Relaxed structures from a DFT study of interstitial H in amorphous In-Ga-Zn oxide (In:Ga:Zn = 1:1:2)

They can include metastable forms and reference structures, such as a clean host or a free molecule. Learned potentials proposed many of the starting structures, and made any amorphous part.

A periodic cell (Ga18HIn18O90Zn36, charge -1), relaxed in HSE06:
163
Lattice="12.9094 0 0 0 12.9094 0 0 0 12.9094" pbc="T T T"
O 6.123 6.051 0.029
Ga 7.592 2.787 0.123
O 4.348 3.611 0.334
O 7.44 8.776 0.319
O 6.521 1.35 0.395
Ga 9.164 8.18 0.401
O 2.791 10.407 0.362
O 2.678 7.229 0.523
Zn 3.916 11.916 0.529
O 0.413 4.868 0.574
In 11.171 5.625 0.699
Ga 3.633 8.818 0.653
O 0.771 0.208 0.83
O 5.833 11.713 0.845
Ga 12.048 8.934 0.918
Zn 7.526 5.845 1.226
Zn 12.27 11.885 1.159
O 3.601 0.815 1.268
O 9.313 6.586 1.354
O 10.284 9.26 1.387
Zn 6.367 9.93 1.407
O 9.17 12.397 1.507
In 0.989 6.737 1.594
O 11.007 3.76 1.688
O 7.658 3.864 1.671
Zn 5.311 1.467 1.992
In 3.27 4.065 2.049
O 4.813 8.879 2.036
Zn 7.308 12.438 2.03
Ga 1.922 0.885 2.053
O 0.519 8.726 2.08
O 1.661 2.692 2.254
In 0.043 3.98 2.533
O 12.076 6.227 2.607
Zn 9.411 3.946 2.653
O 7.476 10.585 2.915
In 9.567 10.567 2.915
O 11.849 11.076 2.931
O 1.819 5.33 2.952
O 4.528 5.512 3.026
Zn 6.178 4.425 3.07
O 7.055 6.344 3.093
O 4.645 2.888 3.162
O 6.622 0.829 3.27
Zn 8.825 7.08 3.435
In 5.236 7.413 3.416
O 2.064 0.012 3.64
O 12.1 1.206 3.826
Zn 0.112 9.503 3.759
O 9.142 2.678 4.199
O 9.606 5.426 4.156
O 9.468 8.716 4.208
Ga 11.573 12.387 4.227
O 9.815 12.021 4.448
Ga 7.563 1.774 4.472
Zn 3.036 5.591 4.468
O 12.383 4.194 4.576
In 11.667 6.212 4.64
Zn 6.515 10.283 4.56
Zn 3.028 11.548 4.608
O 1.637 10.156 4.737
Zn 0.943 0.954 4.811
O 6.627 3.454 4.832
O 4.967 11.493 4.797
In 11.124 2.656 4.921
Ga 4.71 2.948 5.028
O 3.512 7.325 5.048
O 6.025 8.48 4.98
Zn 8.334 4.404 5.226
O 12.864 7.993 5.198
O 3.358 4.053 5.517
Zn 1.927 8.348 5.528
O 12.511 12.28 5.817
Ga 5.618 12.898 5.758
O 7.402 0.582 5.873
Ga 9.025 8.931 5.989
O 4.667 1.497 6.075
O 7.893 10.444 6.107
Zn 8.874 12.213 6.086
O 1.169 1.929 6.342
Zn 0.905 10.931 6.389
In 4.855 8.038 6.607
O 11.135 6.362 6.673
O 2.609 11.958 6.705
O 10.662 2.009 6.757
Zn 2.045 3.541 6.778
O 8.337 7.446 6.854
O 8.988 4.356 7.008
O 3.081 9.226 7.008
O 10.504 9.356 7.042
Zn 11.57 0.361 7.253
Ga 9.496 6.09 7.393
In 12.114 8.072 7.441
O 5.406 12.17 7.497
Zn 1.812 0.635 7.579
Ga 3.923 10.917 7.564
O 5.742 6.564 7.82
Zn 6.889 10.758 7.781
O 9.831 12.514 7.805
O 1.032 7.206 7.903
Ga 9.741 2.998 8.007
O 5.397 9.604 7.965
O 0.428 10.051 8.056
O 3.151 4.992 8.277
Zn 5.033 1.048 8.39
Zn 10.055 10.631 8.368
O 0.018 0.452 8.633
O 1.199 3.53 8.596
Zn 7.378 7.285 8.673
Zn 1.293 5.532 8.808
In 2 8.84 8.817
O 5.114 2.949 8.925
O 3.089 0.923 9.034
Ga 4.457 6.012 8.955
O 8.255 10.885 9.099
O 8.577 2.215 9.18
O 11.052 3.38 9.22
O 8.99 6.173 9.158
Zn 12.745 2.353 9.253
In 8.402 0.121 9.384
O 3.388 10.825 9.422
Zn 0.096 11.547 9.36
In 3.171 3.212 9.519
O 3.703 7.699 9.452
O 11.572 7.573 9.63
O 6.417 0.673 9.828
Zn 6.771 2.686 9.85
H 11.566 9.578 9.887
O 11.368 10.537 9.891
In 5.029 9.422 10.093
O 6.862 8.28 10.222
Ga 2.958 12.467 10.287
Ga 10.161 6.674 10.465
O 4.373 5.397 10.745
O 1.259 5.789 10.792
O 1.48 8.701 10.881
O 1.234 12.084 10.912
Zn 12.906 7.36 11.017
In 8.186 9.99 11.111
O 6.217 10.771 11.077
In 10.567 3.2 11.212
O 12.536 2.465 11.314
O 2.394 2.812 11.357
In 2.936 6.99 11.359
O 8.43 12.732 11.469
O 6.837 3.637 11.567
O 10.56 5.219 11.62
O 9.423 7.908 11.553
O 4.064 0.078 11.655
Zn 0.954 4.02 11.841
Zn 10.648 10.836 11.785
In 6.258 12.705 11.795
O 4.496 8.434 11.939
Zn 0.113 0.703 11.981
Zn 6.359 7.666 12.004
Zn 1.328 10.354 12.001
Ga 5.369 4.639 12.101
O 11.233 12.711 12.414
Zn 3.597 1.881 12.49
O 9.323 2.235 12.578
O 12.409 10.357 12.748
Ga 9.531 0.347 12.852
O 12.222 7.368 12.872

A periodic cell (Ga18In18O90Zn36), relaxed in r2SCAN:
162
Lattice="12.9094 0 0 0 12.9094 0 0 0 12.9094" pbc="T T T"
Ga 9.544 0.215 0.048
O 6.098 6.01 0.075
O 7.465 8.907 0.07
Ga 7.636 2.72 0.155
O 4.377 3.54 0.281
Ga 9.163 8.211 0.313
O 6.578 1.257 0.371
O 2.787 10.384 0.378
O 0.35 4.849 0.521
O 2.647 7.181 0.533
Zn 3.909 11.889 0.501
In 11.115 5.574 0.648
Ga 3.595 8.776 0.655
O 0.909 0.156 0.797
O 5.833 11.627 0.8
Ga 12.01 8.924 0.891
O 3.662 0.783 1.237
Zn 7.553 5.767 1.211
O 9.269 6.635 1.233
O 10.241 9.357 1.259
Zn 12.423 11.885 1.307
Zn 6.372 9.855 1.381
O 10.948 3.702 1.64
In 0.927 6.71 1.584
O 9.109 12.336 1.613
O 7.676 3.806 1.689
Zn 5.34 1.48 1.947
In 3.26 4.065 1.978
O 4.838 8.821 1.981
Ga 2.003 0.87 2.061
O 0.46 8.7 2.076
Zn 7.235 12.364 2.065
O 1.664 2.667 2.184
In 0.006 3.923 2.486
O 11.997 6.194 2.562
Zn 9.417 3.892 2.703
O 1.773 5.291 2.916
O 7.419 10.492 2.918
In 9.539 10.542 2.912
O 4.497 5.488 2.998
O 7.034 6.318 3.049
O 11.85 11.024 2.965
O 4.636 2.88 3.102
Zn 6.161 4.408 3.069
O 6.587 0.794 3.256
In 5.202 7.381 3.412
Zn 8.738 7.066 3.502
O 2.076 12.862 3.626
O 12.095 1.135 3.799
Zn 0.068 9.447 3.783
O 9.54 5.39 4.148
O 9.137 2.627 4.24
O 9.464 8.685 4.193
Ga 11.544 12.332 4.27
Zn 2.978 5.574 4.429
Ga 7.531 1.739 4.464
O 12.349 4.156 4.527
O 9.781 11.969 4.466
In 11.614 6.172 4.612
Zn 6.474 10.255 4.591
Zn 2.988 11.496 4.652
Zn 0.948 0.888 4.793
O 6.602 3.424 4.814
O 1.575 10.124 4.777
In 11.152 2.581 4.943
O 4.92 11.415 4.946
Ga 4.668 2.915 4.971
O 3.457 7.314 5.009
O 6.02 8.432 4.972
O 12.818 7.934 5.188
Zn 8.325 4.332 5.267
O 3.343 4.054 5.481
Zn 1.862 8.296 5.556
Ga 5.549 12.901 5.828
O 7.335 0.574 5.883
O 12.491 12.254 5.852
O 4.53 1.464 6
Ga 8.998 8.911 5.983
O 7.848 10.407 6.123
Zn 8.788 12.194 6.067
O 1.134 1.929 6.28
Zn 0.859 10.891 6.444
In 4.794 8.023 6.579
Zn 2.058 3.507 6.746
O 11.088 6.273 6.661
O 2.574 11.939 6.715
O 10.657 1.981 6.795
O 8.307 7.398 6.803
O 3.027 9.211 7.012
O 10.508 9.296 7.009
O 8.889 4.302 7.09
Zn 11.539 0.316 7.293
Ga 9.456 6.047 7.41
Zn 1.833 0.669 7.539
In 12.077 7.973 7.459
Ga 3.907 10.902 7.544
O 5.415 12.178 7.596
O 9.767 12.469 7.716
O 5.702 6.536 7.765
Zn 6.905 10.746 7.838
O 1.053 7.171 7.859
O 5.381 9.594 7.937
Ga 9.827 3.023 8.046
O 0.31 10.064 8.132
O 3.218 4.894 8.285
Zn 10.209 10.565 8.338
O 0.059 0.542 8.58
Zn 5.165 0.901 8.644
O 1.235 3.496 8.562
Zn 7.313 7.273 8.579
Zn 1.319 5.484 8.76
In 1.926 8.851 8.824
O 3.12 0.884 9.02
Ga 4.464 5.989 8.955
O 11.161 3.625 9.14
O 8.353 10.679 9.099
Zn 12.723 2.399 9.22
O 5.23 2.759 9.162
O 8.908 6.23 9.168
Zn 0.006 11.647 9.34
O 3.639 7.646 9.428
O 3.316 10.78 9.402
O 8.931 2.18 9.487
In 3.203 3.122 9.515
O 11.582 7.393 9.565
In 8.774 12.833 9.563
O 11.033 11.406 9.85
O 6.77 0.572 9.932
Zn 6.978 2.571 9.964
In 4.902 9.348 10.043
O 6.742 8.145 10.2
Ga 2.905 12.437 10.275
Ga 10.106 6.745 10.444
O 4.41 5.384 10.751
O 1.232 5.743 10.753
O 1.459 8.659 10.9
O 6.122 10.746 10.92
O 1.194 12.061 10.909
Zn 12.873 7.334 10.982
In 7.976 9.798 10.952
In 10.409 3.196 11.062
O 12.429 2.489 11.281
O 2.32 2.735 11.347
In 2.897 6.922 11.358
O 9.532 8.29 11.407
O 4.094 0.041 11.601
O 6.946 3.638 11.605
O 10.323 5.254 11.608
Zn 11.242 11.151 11.634
O 8.653 12.105 11.609
Zn 0.896 3.996 11.784
In 6.302 12.597 11.812
O 4.446 8.401 11.929
Zn 6.245 7.586 12.01
Zn 1.393 10.339 11.959
Zn 0.13 0.867 12.103
Ga 5.415 4.582 12.076
Zn 3.582 1.832 12.446
O 9.275 2.039 12.488
O 11.332 12.794 12.696
O 12.121 7.368 12.812
O 12.516 10.369 12.798
